Relaxed structures from a DFT study of gaseous Nb(O)H2; name: dihydridooxoniobium

They can include metastable forms and fragments. An ion may have rearranged or come apart. Learned potentials proposed many of the starting structures.

The neutral form of Nb(O)H2 (2 H, 1 Nb and 1 O atoms, doublet), relaxed in ωB97X-D3(BJ):
4
pbc="F F F"
Nb -0.318 0.336 0.039
O -0.193 -0.222 -1.53
H 1.297 0.961 0.467
H -0.786 -1.075 1.025

The cation of Nb(O)H2 (2 H, 1 Nb and 1 O atoms, charge +1, triplet), relaxed in ωB97X-D3(BJ):
4
pbc="F F F"
Nb -0.816 0.547 -0.346
O -0.471 -0.334 -1.685
H 0.883 0.174 0.892
H 0.403 -0.386 1.139

The anion of Nb(O)H2 (2 H, 1 Nb and 1 O atoms, charge -1, triplet), relaxed in ωB97X-D3(BJ):
4
pbc="F F F"
Nb -0.001 0 -0.005
O -0.243 -0.204 -1.697
H 1.216 1.348 0.543
H -0.972 -1.144 1.159
